Relaxed structures: bilayer VRuTe4

The layers stand free in vacuum.

The bilayer (4 Ru, 16 Te and 4 V atoms), relaxed in r2SCAN+rVV10:
24
Lattice="3.6221 0 0 0 12.3983 0 0 0 25.92" pbc="T T F"
Te 1.811 2.189 7.798
Te 1.811 8.358 7.752
Te 0 5.228 8.275
Te 0 11.447 8.277
Ru 0 2.869 9.592
V 0 8.933 9.594
V 1.811 0.503 9.747
Ru 1.811 6.647 9.745
Te 1.811 4.26 10.989
Te 1.811 10.41 11.036
Te 0 7.264 11.534
Te 0 1.136 11.58
Te 0 4.06 14.294
Te 0 10.204 14.355
Te 1.811 0.912 14.898
Te 1.811 7.203 14.868
V 1.811 3.421 16.124
Ru 1.811 9.575 16.146
Ru 0 5.801 16.265
V 0 11.843 16.327
Te 0 1.977 17.611
Te 0 8.151 17.601
Te 1.811 5.127 18.058
Te 1.811 11.262 18.168

One layer alone (2 Ru, 8 Te and 2 V atoms), relaxed in r2SCAN+rVV10:
12
Lattice="3.6221 0 0 0 12.3983 0 0 0 25.92" pbc="T T F"
Te 0 4.038 14.31
Te 0 10.189 14.368
Te 1.811 0.929 14.796
Te 1.811 7.185 14.836
V 1.811 3.432 16.143
Ru 1.811 9.554 16.154
Ru 0 5.768 16.299
V 0 11.891 16.31
Te 0 8.138 17.617
Te 0 1.996 17.656
Te 1.811 5.133 18.086
Te 1.811 11.285 18.142
